Relaxed crystal structures

Sr5Si2N6 (C2/c), relaxed in r2SCAN:
{"group": "C2/c", "cell": {"a": 10.138, "b": 6.47, "c": 13.371, "beta": 100.31}, "sites": [["Sr", "4e", 0, 0.1136, 0.25], ["Sr", "8f", 0.0596, 0.2359, 0.9955], ["Sr", "8f", 0.155, 0.4233, 0.7145], ["Si", "8f", 0.2247, 0.3649, 0.4258], ["N", "8f", 0.0653, 0.4485, 0.3745], ["N", "8f", 0.1525, 0.055, 0.6437], ["N", "8f", 0.2226, 0.083, 0.4416]]}

Ca2NBr (R-3m), relaxed in r2SCAN:
{"group": "R-3m", "cell": {"a": 3.701, "c": 20.581}, "sites": [["Ca", "6c", 0, 0, 0.2744], ["N", "3a", 0, 0, 0], ["Br", "3b", 0, 0, 0.5]]}

Li4Ca2MgSi2N6 (C2/m), relaxed in r2SCAN:
{"group": "C2/m", "cell": {"a": 5.876, "b": 9.774, "c": 5.597, "beta": 94.88}, "sites": [["Li", "8j", 0.1611, 0.1711, 0.6244], ["Ca", "4g", 0, 0.3221, 0], ["Mg", "2a", 0, 0, 0], ["Si", "4i", 0.3213, 0, 0.3674], ["N", "4i", 0.378, 0, 0.6873], ["N", "8j", 0.1776, 0.1442, 0.2521]]}

Ca5Si2N6 (C2/c), relaxed in r2SCANh:
{"group": "C2/c", "cell": {"a": 9.776, "b": 6.02, "c": 12.677, "beta": 100.25}, "sites": [["Ca", "4e", 0, 0.1188, 0.25], ["Ca", "8f", 0.0646, 0.2399, 0.999], ["Ca", "8f", 0.1533, 0.4144, 0.7163], ["Si", "8f", 0.2234, 0.3698, 0.4241], ["N", "8f", 0.0587, 0.4564, 0.3726], ["N", "8f", 0.1511, 0.0419, 0.6476], ["N", "8f", 0.2244, 0.0691, 0.4377]]}

LiCaN (Pnma), relaxed in r2SCAN:
{"group": "Pnma", "cell": {"a": 8.453, "b": 3.643, "c": 5.507}, "sites": [["Li", "4c", 0.047, 0.25, 0.074], ["Ca", "4c", 0.156, 0.25, 0.5255], ["N", "4c", 0.4075, 0.25, 0.7393]]}
